Relaxed surfaces of MnFeSi2 (P21)

Miller indices refer to the conventional cell with roughly a = 9.0 Å, b = 4.5 Å, c = 4.5 Å, beta = 90.1°. A slab's termination, or an adsorbate's site, needn't be the most stable one. Unless it was free, the lattice is the bulk crystal's, which may come from another functional.

A (100) slab (8 Fe, 8 Mn and 16 Si atoms, net moment 27.8 μB), relaxed in r2SCAN:
32
Lattice="4.4936 0 0 0 4.4905 0 0 0 31.0048" pbc="T T F"
Si 1.604 2.905 7.205
Mn 3.834 3.873 7.164
Mn 1.75 0.645 8.127
Si 4.052 1.568 8.062
Fe 2.728 2.894 9.383
Si 0.414 3.793 9.541
Si 2.698 0.698 10.33
Fe 0.499 1.607 10.347
Si 1.785 2.937 11.672
Fe 3.966 3.856 11.657
Si 4.072 1.545 12.489
Fe 1.738 0.634 12.62
Mn 2.732 2.867 13.864
Si 0.425 3.824 13.91
Si 2.647 0.711 14.796
Mn 0.458 1.647 14.873
Mn 3.987 3.892 16.132
Si 1.799 2.956 16.209
Mn 1.714 0.622 17.141
Si 4.021 1.578 17.095
Fe 2.707 2.879 18.385
Si 0.374 3.791 18.516
Si 2.661 0.692 19.332
Fe 0.479 1.61 19.348
Si 1.748 2.944 20.675
Fe 3.946 3.853 20.658
Si 4.031 1.548 21.464
Fe 1.718 0.649 21.621
Mn 2.695 2.89 22.878
Si 0.394 3.813 22.943
Si 2.842 0.66 23.8
Mn 0.612 1.628 23.841

A (100) slab (8 Fe, 8 Mn and 16 Si atoms, net moment 29.1 μB), relaxed in r2SCAN:
32
Lattice="4.4936 0 0 0 4.4905 0 0 0 30.9774" pbc="T T F"
Si 1.632 2.876 7.14
Fe 3.842 3.871 7.182
Si 4.058 1.59 7.843
Fe 1.763 0.61 8.079
Mn 2.735 2.872 9.357
Si 0.436 3.826 9.422
Si 2.654 0.711 10.282
Mn 0.448 1.64 10.343
Mn 3.984 3.899 11.637
Si 1.79 2.956 11.701
Mn 1.711 0.627 12.636
Si 4.02 1.581 12.587
Fe 2.704 2.875 13.87
Si 0.377 3.775 14.001
Si 2.66 0.691 14.831
Fe 0.476 1.599 14.845
Si 1.762 2.936 16.147
Fe 3.946 3.844 16.132
Si 4.045 1.53 16.976
Fe 1.718 0.63 17.107
Mn 2.711 2.872 18.341
Si 0.402 3.826 18.39
Si 2.632 0.711 19.277
Mn 0.438 1.654 19.341
Mn 3.974 3.886 20.634
Si 1.768 2.956 20.696
Mn 1.687 0.627 21.621
Si 3.986 1.58 21.555
Fe 2.659 2.855 22.898
Si 0.364 3.835 23.135
Si 2.79 0.631 23.837
Fe 0.58 1.626 23.795

A (001) slab (12 Fe, 12 Mn and 24 Si atoms, net moment 45.3 μB), relaxed in r2SCAN with the first 16 atoms held:
48
Lattice="4.4905 0 0 0 8.9931 0 0 0 26.5318" pbc="T T F"
Mn 3.864 7.369 11.634
Fe 3.864 2.895 11.653
Si 1.559 3.853 11.697
Si 1.531 8.303 11.718
Si 3.777 0.726 12.567
Si 3.804 5.176 12.587
Fe 1.619 6.133 12.632
Mn 1.618 1.66 12.651
Fe 0.641 3.875 13.88
Si 2.912 7.425 13.944
Mn 0.596 8.385 13.907
Si 2.955 3.027 13.984
Si 0.667 1.616 14.834
Si 0.71 6.014 14.794
Mn 2.841 0.656 14.872
Fe 2.886 5.166 14.898
Mn 4.035 7.348 7.102
Si 1.766 8.333 7.094
Fe 3.874 2.898 7.202
Si 1.617 3.911 7.217
Si 3.708 0.681 7.96
Si 3.845 5.127 7.978
Mn 1.516 1.654 8.072
Fe 1.657 6.15 8.116
Fe 0.621 3.863 9.429
Si 2.96 7.442 9.433
Mn 0.65 8.392 9.374
Si 2.903 2.973 9.51
Si 0.645 1.586 10.331
Si 0.714 6.04 10.275
Mn 2.834 0.637 10.372
Fe 2.898 5.151 10.382
Fe 3.873 2.899 16.149
Si 1.581 3.849 16.18
Mn 3.829 7.401 16.182
Si 1.522 8.349 16.257
Si 3.833 5.181 17.016
Si 3.756 0.753 17.088
Fe 1.628 6.168 17.142
Mn 1.573 1.685 17.159
Fe 0.681 3.93 18.376
Si 2.999 2.975 18.537
Mn 0.588 8.425 18.456
Si 2.874 7.438 18.65
Fe 2.721 5.146 19.245
Si 0.495 6.112 19.316
Mn 2.744 0.683 19.446
Si 0.526 1.702 19.384

A (010) slab (12 Fe, 12 Mn and 24 Si atoms, net moment 44.4 μB), relaxed in r2SCAN with the first 16 atoms held:
48
Lattice="4.4936 0 0 -0.0239 8.9931 0 0 0 26.5294" pbc="T T F"
Mn 0.46 8.362 11.63
Si 4.044 1.591 11.702
Fe 0.499 3.852 11.676
Si 4.072 5.989 11.744
Si 2.681 3.836 12.594
Si 2.649 8.286 12.566
Mn 1.734 1.64 12.653
Fe 1.741 6.114 12.654
Mn 4.009 0.631 13.876
Fe 3.971 5.141 13.921
Si 0.425 7.402 13.947
Si 0.397 3.004 13.99
Si 1.82 0.707 14.811
Si 1.788 5.157 14.839
Fe 2.729 2.879 14.899
Mn 2.736 7.353 14.898
Si 4.058 1.824 7.146
Mn 0.39 8.454 7.099
Fe 0.525 4.007 7.302
Si 3.911 6.106 7.253
Si 2.609 8.215 7.949
Mn 1.78 1.613 8.019
Si 2.738 3.871 7.994
Fe 1.659 6.074 8.217
Mn 3.971 0.643 9.355
Si 0.428 2.938 9.538
Fe 3.981 5.116 9.473
Si 0.386 7.416 9.475
Si 1.786 0.701 10.26
Fe 2.738 2.857 10.404
Si 1.812 5.131 10.37
Mn 2.703 7.361 10.385
Si 4.049 1.608 16.228
Fe 0.477 3.857 16.16
Si 4.08 6.009 16.225
Mn 0.467 8.357 16.159
Si 2.657 3.854 17.029
Fe 1.733 6.144 17.126
Si 2.672 8.305 17.075
Mn 1.747 1.622 17.176
Fe 3.958 5.149 18.396
Mn 4.039 0.643 18.454
Si 0.387 3.022 18.528
Si 0.473 7.392 18.591
Fe 2.687 2.723 19.228
Si 1.729 5.001 19.304
Si 1.822 0.503 19.383
Mn 2.776 7.225 19.417

A (10-1) slab (12 Fe, 12 Mn and 24 Si atoms, net moment 45.5 μB), relaxed in r2SCAN:
48
Lattice="4.4905 0 0 0 10.0426 0 0 0 24.9588" pbc="T T F"
Si 3.811 1.575 7.078
Fe 3.158 6.431 7.242
Si 2.73 8.847 7.179
Fe 3.838 3.889 7.371
Si 0.921 7.118 7.504
Mn 1.6 2.33 7.573
Mn 0.492 9.661 7.648
Si 1.567 4.715 7.696
Mn 2.799 0.358 9.079
Mn 3.808 7.807 9.233
Si 3.822 5.433 9.254
Si 0.617 1.224 9.49
Si 2.919 2.854 9.474
Fe 0.637 3.671 9.718
Fe 1.627 6.258 9.662
Si 1.501 8.598 9.731
Si 3.76 9.485 11.112
Fe 2.894 4.364 11.228
Fe 3.88 1.781 11.302
Si 2.909 6.799 11.41
Si 0.719 5.172 11.534
Mn 1.602 0.242 11.605
Si 1.563 2.622 11.796
Mn 0.591 7.693 11.762
Si 3.808 3.421 13.163
Mn 2.836 8.392 13.196
Si 2.965 0.87 13.425
Mn 3.848 5.801 13.353
Si 0.663 9.287 13.549
Fe 0.648 1.679 13.73
Fe 1.635 4.262 13.656
Si 1.515 6.6 13.847
Fe 2.882 2.372 15.241
Si 3.746 7.487 15.228
Fe 3.872 9.827 15.297
Si 0.673 3.188 15.484
Si 2.863 4.819 15.468
Si 1.577 0.61 15.704
Mn 1.563 8.278 15.726
Mn 0.554 5.685 15.88
Si 3.812 1.328 17.263
Mn 2.737 6.424 17.31
Mn 3.845 3.712 17.386
Si 3.166 8.968 17.455
Fe 1.593 2.153 17.588
Fe 0.913 9.655 17.717
Si 0.484 7.238 17.78
Si 1.566 4.468 17.88

A (101) slab (12 Fe, 12 Mn and 24 Si atoms, net moment 46.5 μB), relaxed in r2SCAN with the first 16 atoms held:
48
Lattice="4.4905 0 0 0 10.064 0 0 0 24.9354" pbc="T T F"
Mn 1.618 4.722 11.182
Si 0.71 9.575 11.155
Fe 0.641 7.253 11.293
Si 1.531 2.202 11.396
Si 3.777 3.849 11.523
Fe 2.886 8.863 11.627
Mn 3.864 1.33 11.737
Si 2.955 6.54 11.764
Fe 1.619 0.669 13.183
Si 0.667 5.657 13.155
Mn 0.596 3.253 13.318
Si 1.559 8.276 13.365
Mn 2.841 4.815 13.617
Si 3.804 9.857 13.57
Si 2.912 2.411 13.78
Fe 3.864 7.399 13.752
Mn 1.308 2.634 7.031
Si 0.849 7.556 7.14
Si 1.613 0.1 7.225
Fe 0.783 5.227 7.315
Si 3.543 1.789 7.453
Si 3.077 4.313 7.561
Fe 3.036 6.675 7.668
Mn 3.86 9.323 7.654
Fe 1.633 8.707 9.144
Mn 0.579 1.204 9.243
Si 0.638 3.617 9.16
Si 1.569 6.279 9.406
Mn 2.823 2.793 9.607
Si 3.815 7.868 9.578
Fe 3.845 5.392 9.72
Si 2.895 0.398 9.759
Si 0.665 1.53 15.124
Mn 1.593 6.75 15.218
Si 1.528 4.265 15.4
Fe 0.675 9.283 15.36
Si 3.793 5.867 15.558
Fe 2.826 0.802 15.682
Mn 3.847 3.357 15.768
Si 2.952 8.504 15.776
Fe 1.667 2.629 17.062
Si 0.705 7.648 17.34
Mn 0.653 5.23 17.405
Si 1.675 0.063 17.604
Fe 3.924 9.517 17.58
Si 3.887 1.851 17.673
Mn 2.91 6.823 17.783
Si 2.945 4.362 17.917

A (021) slab (24 Fe, 24 Mn and 48 Si atoms, net moment 91.7 μB), relaxed in r2SCAN with the first 32 atoms held:
96
Lattice="8.9931 0 0 0.0239 10.0466 0 0 0 24.9624" pbc="T T F"
Si 0.702 1.061 11.157
Si 5.152 1.092 11.172
Mn 1.648 6.199 11.197
Fe 6.122 6.182 11.206
Mn 0.644 8.732 11.298
Fe 5.154 8.776 11.327
Si 1.592 3.707 11.379
Si 5.99 3.69 11.435
Si 8.291 5.325 11.536
Fe 2.872 0.283 11.644
Si 3.841 5.319 11.57
Mn 7.345 0.265 11.652
Mn 8.361 2.845 11.73
Fe 3.851 2.842 11.782
Si 7.413 7.934 11.776
Si 3.015 7.989 11.797
Mn 1.636 2.179 13.205
Fe 6.11 2.162 13.215
Si 0.714 7.088 13.165
Si 5.164 7.119 13.181
Mn 0.632 4.712 13.307
Fe 5.142 4.756 13.336
Si 1.604 9.734 13.387
Si 6.002 9.717 13.443
Si 8.279 1.306 13.545
Si 3.829 1.3 13.579
Fe 2.884 6.31 13.652
Mn 7.357 6.292 13.66
Mn 8.373 8.872 13.738
Si 7.401 3.914 13.785
Si 3.003 3.969 13.805
Fe 3.863 8.869 13.791
Mn 1.596 4.034 7.114
Mn 0.763 6.744 7.148
Si 0.86 9.187 7.055
Si 1.813 1.565 7.234
Si 5.1 9.101 7.195
Fe 6.013 4.209 7.29
Si 6 1.801 7.398
Si 8.228 3.54 7.354
Fe 5.202 6.796 7.374
Si 3.85 3.238 7.509
Mn 7.41 8.337 7.53
Mn 8.399 0.967 7.625
Si 3.084 5.877 7.612
Si 7.444 5.967 7.59
Fe 2.932 8.259 7.739
Fe 3.929 0.869 7.878
Fe 6.192 0.169 9.144
Si 0.706 5.085 9.087
Mn 1.671 0.155 9.184
Mn 0.63 2.696 9.233
Si 5.102 5.066 9.215
Fe 5.123 2.73 9.383
Si 1.584 7.718 9.399
Si 6.094 7.751 9.471
Si 8.363 9.353 9.484
Fe 2.855 4.318 9.628
Mn 7.353 4.339 9.588
Si 3.891 9.362 9.574
Fe 3.877 6.878 9.749
Mn 8.383 6.856 9.709
Si 2.98 1.99 9.794
Si 7.386 1.953 9.78
Si 5.135 3.024 15.179
Si 0.686 3.052 15.185
Fe 6.161 8.193 15.219
Mn 0.598 0.666 15.341
Mn 1.623 8.208 15.276
Fe 5.146 0.686 15.354
Si 1.625 5.705 15.43
Si 6.038 5.698 15.423
Si 3.842 7.321 15.49
Si 8.333 7.317 15.57
Fe 2.829 2.258 15.657
Mn 7.356 2.324 15.731
Fe 3.895 4.826 15.792
Mn 8.381 4.865 15.784
Si 3.007 9.997 15.757
Si 7.4 9.977 15.878
Fe 6.112 4.143 17.115
Mn 1.654 4.053 17.267
Fe 5.138 6.779 17.261
Si 5.13 9.111 17.273
Si 0.684 9.129 17.356
Si 1.609 1.479 17.503
Si 5.929 1.624 17.499
Mn 0.66 6.667 17.477
Fe 2.872 8.262 17.544
Si 3.961 3.284 17.623
Fe 3.795 0.88 17.716
Si 8.267 3.521 17.795
Si 3.031 5.926 17.812
Mn 7.365 8.269 17.76
Mn 8.298 1.029 17.905
Si 7.318 5.877 17.93

A (011) slab (16 Fe, 16 Mn and 32 Si atoms, net moment 59.8 μB), relaxed in r2SCAN with the first 20 atoms held:
64
Lattice="6.3527 0 0 -0.0169 8.9931 0 0 0 26.6573" pbc="T T F"
Fe 0.79 2.861 11.65
Mn 0.796 7.335 11.664
Mn 2.419 0.613 11.828
Fe 2.36 5.123 11.841
Mn 4.852 1.621 12.532
Si 2.962 2.985 12.536
Fe 4.857 6.095 12.546
Si 3.012 7.383 12.534
Si 5.562 8.265 13.131
Si 5.565 3.816 13.165
Si 0.807 1.569 13.493
Si 0.796 5.968 13.551
Si 3.388 0.685 14.119
Fe 1.496 3.83 14.149
Si 3.346 5.135 14.124
Mn 1.5 8.34 14.098
Fe 3.969 2.855 14.827
Mn 3.974 7.329 14.84
Mn 5.598 0.607 15.004
Fe 5.539 5.117 15.017
Si 1.141 1.564 6.981
Si 0.874 5.993 7.184
Si 3.376 0.719 7.674
Mn 1.44 8.295 7.703
Fe 1.372 3.794 7.818
Si 3.323 5.032 7.836
Mn 3.96 7.324 8.308
Mn 5.633 0.669 8.515
Fe 3.943 2.858 8.58
Fe 5.526 5.103 8.654
Mn 1.711 1.635 9.343
Si 6.125 2.966 9.343
Si 6.163 7.383 9.278
Fe 1.691 6.107 9.425
Si 2.422 8.284 9.931
Si 2.37 3.809 10.018
Si 3.985 1.521 10.336
Si 3.961 6.03 10.365
Si 0.221 0.692 10.917
Mn 4.712 8.342 10.915
Fe 4.677 3.857 10.967
Si 0.173 5.143 10.965
Mn 1.661 1.585 15.732
Si 6.165 2.962 15.684
Fe 1.662 6.107 15.738
Si 6.179 7.381 15.728
Si 2.354 3.783 16.311
Si 2.37 8.282 16.359
Si 3.954 1.552 16.673
Si 3.975 5.994 16.696
Fe 4.642 3.829 17.219
Mn 4.653 8.33 17.269
Si 0.245 0.656 17.353
Si 0.184 5.096 17.415
Fe 0.841 2.813 17.973
Fe 2.405 5.093 18.143
Mn 0.686 7.339 18.153
Mn 2.464 0.607 18.397
Fe 4.861 6.035 18.842
Mn 4.986 1.572 18.892
Si 3.041 2.976 18.861
Si 2.921 7.263 18.989
Si 5.512 3.844 19.443
Si 5.055 8.226 19.658

A (20-1) slab (16 Fe, 16 Mn and 32 Si atoms, net moment 59.8 μB), relaxed in r2SCAN:
64
Lattice="4.4905 0 0 0 12.6971 0 0 0 26.7102" pbc="T T F"
Si 2.893 9.364 6.973
Si 2.826 2.469 7.232
Si 3.892 11.463 7.673
Si 3.811 4.849 7.799
Mn 0.649 9.468 7.77
Fe 0.583 2.918 7.911
Mn 3.76 7.193 8.433
Mn 1.659 11.936 8.352
Fe 1.587 5.49 8.53
Fe 3.901 0.854 8.684
Si 1.488 7.745 9.212
Si 1.614 1.378 9.421
Mn 2.85 9.684 9.37
Fe 2.901 3.264 9.476
Si 0.718 3.922 10.016
Si 0.656 10.409 10
Si 2.942 5.54 10.323
Si 2.95 11.95 10.413
Mn 0.626 6.263 10.913
Si 3.768 8.131 10.908
Si 3.835 1.752 11.013
Fe 0.641 12.615 10.964
Mn 1.607 8.753 11.617
Fe 1.653 2.369 11.736
Mn 3.843 3.971 11.878
Fe 3.857 10.301 11.863
Si 1.527 4.569 12.549
Mn 2.849 6.455 12.527
Fe 2.89 0.096 12.605
Si 1.547 10.971 12.55
Si 0.693 0.76 13.139
Si 0.675 7.164 13.139
Si 2.92 2.369 13.571
Si 2.938 8.773 13.571
Fe 0.645 9.437 14.105
Mn 0.604 3.078 14.183
Si 3.773 4.964 14.161
Si 3.793 11.259 14.16
Mn 1.597 5.562 14.832
Fe 1.612 11.929 14.847
Fe 3.898 7.164 14.974
Mn 3.852 0.78 15.093
Si 1.589 7.782 15.697
Fe 2.886 9.615 15.746
Si 1.522 1.403 15.802
Mn 2.871 3.27 15.797
Si 0.704 10.28 16.297
Si 0.696 3.993 16.387
Si 2.963 5.611 16.695
Si 2.902 11.821 16.71
Fe 0.656 6.269 17.234
Si 3.859 8.155 17.289
Mn 0.605 12.546 17.34
Si 3.733 1.788 17.498
Fe 1.656 8.679 18.027
Fe 3.833 4.044 18.181
Mn 1.515 2.34 18.277
Mn 3.904 10.294 18.359
Fe 2.828 6.615 18.8
Mn 2.895 0.065 18.94
Si 1.566 4.684 18.912
Si 1.647 10.767 19.037
Si 0.581 7.065 19.479
Si 0.648 0.169 19.738

A (210) slab (16 Fe, 16 Mn and 32 Si atoms, net moment 59.2 μB), relaxed in r2SCAN with the first 20 atoms held:
64
Lattice="4.4936 0 0 -0.0239 12.7096 0 0 0 26.6893" pbc="T T F"
Mn 1.71 4.794 11.685
Fe 1.717 11.132 11.669
Mn 3.985 3.216 11.837
Fe 3.947 9.548 11.878
Mn 0.46 0.736 12.534
Si 1.764 8.911 12.539
Si 1.797 2.609 12.553
Fe 0.475 7.049 12.556
Si 2.649 0.021 13.142
Si 2.658 6.39 13.195
Si 0.401 11.13 13.495
Si 0.373 4.814 13.594
Fe 2.705 4.083 14.149
Si 4.048 8.513 14.115
Mn 2.712 10.423 14.133
Si 4.02 2.258 14.154
Fe 1.717 7.959 14.847
Mn 1.71 1.621 14.862
Mn 3.985 0.042 15.014
Fe 3.947 6.375 15.056
Si 0.243 4.47 6.998
Si 0.601 10.659 7.17
Si 3.961 8.544 7.634
Mn 2.509 4.078 7.699
Si 4.051 2.215 7.856
Fe 2.817 10.493 7.938
Mn 1.683 8.123 8.381
Fe 1.806 1.523 8.542
Mn 3.977 6.333 8.537
Fe 3.994 12.646 8.616
Si 1.773 5.845 9.276
Si 1.772 12.046 9.328
Mn 0.487 3.925 9.394
Fe 0.428 10.184 9.481
Si 2.664 3.218 9.954
Si 2.625 9.534 10.072
Si 0.435 1.649 10.33
Si 0.374 7.935 10.403
Mn 2.753 0.891 10.925
Fe 2.702 7.232 10.947
Si 4.012 5.42 10.958
Si 4.037 11.688 11.004
Fe 0.481 3.892 15.749
Si 1.765 5.754 15.693
Mn 0.415 10.272 15.739
Si 1.762 12.118 15.726
Si 2.615 9.544 16.346
Si 2.659 3.241 16.373
Si 0.375 1.658 16.706
Si 0.393 7.943 16.683
Fe 2.706 0.939 17.203
Si 4.075 5.339 17.315
Mn 2.678 7.23 17.305
Si 4.016 11.782 17.476
Fe 1.773 4.916 18.065
Mn 1.734 11.245 18.202
Fe 3.954 3.17 18.264
Mn 3.933 9.493 18.279
Fe 0.505 0.795 18.828
Si 1.741 2.731 18.942
Mn 0.375 6.962 18.918
Si 1.706 8.934 18.976
Si 2.766 0.608 19.58
Si 2.605 6.726 19.68

A (410) slab (24 Fe, 24 Mn and 48 Si atoms, net moment 91.9 μB), relaxed in r2SCAN with the first 32 atoms held:
96
Lattice="4.4936 0 0 -0.0239 20.0875 0 0 0 25.0029" pbc="T T F"
Si 4.02 2.134 11.229
Fe 0.475 7.185 11.23
Si 4.048 12.096 11.161
Mn 0.436 17.276 11.222
Mn 3.962 19.848 11.344
Fe 3.947 9.77 11.377
Si 0.401 14.775 11.4
Si 0.373 4.737 11.507
Si 2.658 6.357 11.626
Si 2.625 16.405 11.572
Mn 1.71 1.306 11.7
Fe 1.717 11.339 11.68
Fe 2.705 3.867 11.802
Si 1.764 8.956 11.802
Mn 2.712 13.902 11.782
Si 1.773 19.046 11.832
Fe 0.475 3.17 13.24
Si 4.048 8.081 13.171
Mn 0.436 13.26 13.232
Si 3.997 18.206 13.24
Fe 3.947 5.754 13.387
Si 0.401 10.759 13.411
Mn 3.962 15.833 13.355
Si 0.373 0.721 13.518
Si 2.658 2.342 13.637
Si 2.625 12.389 13.582
Fe 1.717 7.324 13.69
Mn 1.686 17.378 13.71
Si 1.764 4.941 13.813
Mn 2.712 9.886 13.792
Si 1.773 15.03 13.842
Fe 2.681 19.94 13.813
Mn 0.266 5.187 7.141
Si 4.056 10.237 7.082
Si 4.002 20.026 7.179
Si 0.573 2.787 7.307
Mn 3.991 7.85 7.265
Si 0.669 12.508 7.331
Fe 0.265 15.006 7.345
Fe 4.025 17.711 7.45
Si 2.512 4.494 7.516
Si 2.486 14.328 7.464
Mn 1.774 9.453 7.621
Si 1.808 16.808 7.614
Mn 2.837 1.926 7.674
Si 1.79 7 7.682
Fe 1.728 19.19 7.671
Fe 2.858 11.972 7.895
Mn 0.504 1.218 9.143
Si 3.958 6.167 9.204
Si 3.999 16.068 9.237
Mn 3.972 3.81 9.33
Fe 0.513 11.166 9.254
Fe 3.945 13.725 9.267
Si 2.686 0.35 9.509
Si 0.411 8.763 9.491
Si 0.409 18.838 9.453
Si 2.7 10.387 9.612
Mn 1.658 5.387 9.682
Fe 1.719 15.297 9.67
Mn 2.694 17.915 9.719
Si 1.786 3.02 9.803
Fe 2.704 7.909 9.783
Si 1.77 12.954 9.8
Si 4.031 4.026 15.181
Mn 0.425 9.229 15.249
Si 3.999 14.189 15.269
Fe 0.438 19.249 15.293
Fe 3.949 1.709 15.386
Si 0.434 6.728 15.438
Mn 3.958 11.804 15.393
Si 0.399 16.783 15.512
Si 2.647 8.354 15.594
Si 2.633 18.419 15.586
Si 1.773 0.939 15.831
Fe 1.698 3.323 15.75
Mn 2.739 5.851 15.839
Si 1.737 11.024 15.819
Mn 1.693 13.398 15.754
Fe 2.719 15.974 15.824
Mn 0.526 5.131 17.249
Fe 0.545 15.226 17.214
Fe 3.959 17.91 17.342
Si 4.099 0.179 17.36
Si 0.234 2.627 17.441
Mn 4.014 7.777 17.415
Si 4.028 10.197 17.381
Fe 2.67 12.046 17.673
Si 0.388 12.778 17.674
Si 2.807 14.48 17.707
Fe 1.792 19.394 17.669
Si 2.773 4.375 17.75
Mn 1.752 9.373 17.812
Mn 2.467 1.926 17.936
Si 1.809 6.969 17.913
Si 1.748 17.043 17.865

A (201) slab (16 Fe, 16 Mn and 32 Si atoms, net moment 60.7 μB), relaxed in r2SCAN:
64
Lattice="4.4905 0 0 0 12.7309 0 0 0 26.6731" pbc="T T F"
Si 1.391 3.59 7.027
Si 1.648 9.817 7.012
Si 0.628 7.707 7.617
Mn 3.648 3.193 7.732
Si 0.725 1.366 7.832
Fe 3.898 9.707 7.864
Mn 2.856 7.221 8.348
Fe 2.944 0.748 8.532
Mn 0.614 5.466 8.524
Fe 0.72 11.816 8.571
Si 2.91 4.949 9.281
Fe 1.618 3.078 9.406
Mn 1.585 9.451 9.403
Si 3.006 11.345 9.351
Si 3.821 2.379 10.031
Si 3.763 8.706 10.006
Si 1.53 7.11 10.312
Si 1.56 0.857 10.357
Mn 3.854 6.396 10.929
Fe 3.893 0.092 10.952
Si 0.688 4.513 10.959
Si 0.667 10.968 10.975
Fe 2.872 4.014 11.651
Mn 2.85 10.324 11.663
Fe 0.652 2.389 11.893
Mn 0.623 8.732 11.862
Si 2.972 1.838 12.518
Fe 1.611 6.246 12.507
Si 2.927 8.075 12.531
Mn 1.621 12.661 12.554
Si 3.781 11.936 13.133
Si 3.819 5.561 13.17
Si 1.574 3.972 13.503
Si 1.536 10.329 13.54
Si 0.682 1.458 14.142
Mn 3.866 9.604 14.119
Fe 3.856 3.287 14.166
Si 0.726 7.696 14.155
Mn 2.868 0.802 14.811
Fe 2.897 7.145 14.78
Fe 0.627 5.52 15.022
Mn 0.605 11.941 15.011
Mn 1.609 3.137 15.744
Si 2.933 5.02 15.714
Fe 1.648 9.442 15.722
Si 2.913 11.296 15.698
Si 3.806 8.676 16.317
Si 3.776 2.423 16.361
Si 1.576 7.155 16.642
Si 1.518 0.828 16.668
Mn 3.83 0.083 17.27
Fe 3.864 6.456 17.268
Si 0.761 10.919 17.323
Si 0.665 4.585 17.392
Mn 2.86 4.068 18.149
Fe 0.698 8.786 18.141
Fe 2.966 10.448 18.102
Mn 0.611 2.313 18.325
Si 2.97 8.168 18.841
Fe 1.653 12.558 18.809
Mn 1.403 6.341 18.941
Si 2.873 1.826 19.056
Si 3.636 5.944 19.646
Si 3.893 12.447 19.661

A (11-1) slab (16 Fe, 16 Mn and 32 Si atoms, net moment 58.5 μB), relaxed in r2SCAN with the first 24 atoms held:
64
Lattice="6.3527 0 0 3.1616 9.5319 0 0 0 25.9938" pbc="T T F"
Si 7.155 3.131 10.786
Si 6.187 9.346 10.941
Fe 5.534 6.984 11.041
Si 5.574 0.844 11.21
Fe 8.031 8.135 11.383
Fe 3.964 4.788 11.615
Si 3.384 2.506 11.671
Mn 1.513 1.237 12.097
Si 6.137 5.199 12.409
Si 3.971 8.35 12.372
Mn 5.594 2.727 12.532
Si 2.386 6.192 12.725
Mn 1.674 3.912 12.86
Mn 3.987 0.531 13.134
Si 6.52 7.756 13.19
Fe 4.67 6.534 13.648
Si 3.981 4.184 13.783
Si 6.204 0.867 13.938
Fe 8.713 8.037 14.038
Si 2.4 1.897 14.207
Fe 4.857 9.188 14.379
Fe 7.143 5.841 14.612
Si 6.562 3.559 14.668
Mn 4.692 2.29 15.094
Mn 7.122 7.816 7.132
Si 6.476 5.558 7.218
Si 4.531 2.156 7.598
Fe 4.496 4.505 7.756
Si 2.948 8.141 7.933
Fe 2.294 5.846 8.066
Si 5.566 9.216 8.181
Fe 4.847 6.995 8.35
Si 6.636 1.454 8.638
Fe 7.069 3.756 8.642
Mn 4.695 0.191 8.991
Mn 2.469 1.673 9.433
Si 7.107 7.294 9.413
Si 2.905 4.111 9.474
Si 5.56 5.134 9.785
Mn 4.859 2.861 9.878
Mn 3.963 9.008 10.065
Si 3.365 6.694 10.217
Fe 7.84 5.497 10.666
Si 7.104 9.44 15.332
Si 2.969 6.18 15.384
Mn 2.435 3.731 15.573
Si 5.597 7.229 15.738
Mn 4.869 4.959 15.887
Mn 0.784 1.633 16.113
Si 3.463 8.819 16.217
Fe 7.919 7.629 16.53
Si 7.223 5.246 16.782
Fe 5.598 9.097 17.033
Si 3.02 1.902 17.087
Fe 4.967 0.696 17.256
Si 5.467 2.977 17.369
Fe 4.028 6.849 17.586
Si 3.389 4.531 17.741
Mn 1.381 3.289 18.255
Si 0.956 0.799 18.426
Si 6.305 7.456 18.406
Mn 5.612 5.081 18.588
Si 8.782 8.4 18.638
Mn 8.238 6.084 18.87

A (111) slab (16 Fe, 16 Mn and 32 Si atoms, net moment 59.1 μB), relaxed in r2SCAN with the first 24 atoms held:
64
Lattice="6.3527 0 0 -3.1955 9.5432 0 0 0 26.0472" pbc="T T F"
Fe 1.679 3.373 10.916
Si -0.166 4.592 11.333
Mn -0.776 6.922 11.407
Fe 4.67 0.703 11.673
Si 3.971 2.918 11.821
Fe -2.405 9.102 11.988
Si 0.167 1.942 12.084
Si 2.383 5.225 12.189
Mn 1.657 7.639 12.407
Fe 2.36 1.628 12.921
Si -0.233 8.924 12.864
Mn 4.675 4.973 13.127
Si -2.389 7.27 13.295
Mn 0.796 3.773 13.49
Si 0.193 6.228 13.591
Si 2.369 9.498 13.734
Fe 4.857 2.31 13.909
Si 3.012 3.529 14.326
Mn 2.402 5.86 14.4
Fe -1.7 9.184 14.667
Si 0.796 1.855 14.814
Fe 0.773 8.039 14.981
Si 3.346 0.879 15.077
Si -0.791 4.162 15.183
Mn -1.793 7.138 7.066
Si -2.172 9.536 7.267
Mn 0.712 6.029 7.414
Si 0.095 8.509 7.544
Si 5.502 1.96 7.738
Fe -1.404 4.383 7.995
Si 2.965 5.615 8.218
Mn 2.392 8.069 8.316
Si 0.82 3.988 8.749
Fe 1.4 1.756 8.752
Fe 3.987 0.575 9.017
Si 3.377 2.911 8.959
Si -0.817 6.357 9.193
Mn -1.543 8.721 9.457
Si 6.103 0.442 9.862
Fe -0.799 2.701 9.984
Mn 1.509 6.014 10.111
Si 0.763 8.306 10.298
Mn 3.947 4.817 10.414
Si 3.354 7.281 10.58
Si 2.431 1.01 10.734
Mn -1.542 6.531 15.397
Si 2.933 7.857 15.83
Fe 5.543 0.55 15.907
Mn 1.471 3.927 16.077
Si 0.789 6.204 16.298
Mn 3.902 2.719 16.562
Si 3.383 5.113 16.625
Si -0.784 8.405 16.603
Fe 1.714 1.243 16.983
Si -0.212 2.44 17.237
Mn -0.76 4.766 17.495
Fe 1.443 8.1 17.7
Si 4.031 0.775 17.791
Fe -2.303 6.983 17.855
Si -3.004 9.279 17.999
Si 1.952 3.139 18.325
Mn 1.841 5.559 18.477
Fe -0.829 8.978 18.697
Si -0.211 6.749 18.831
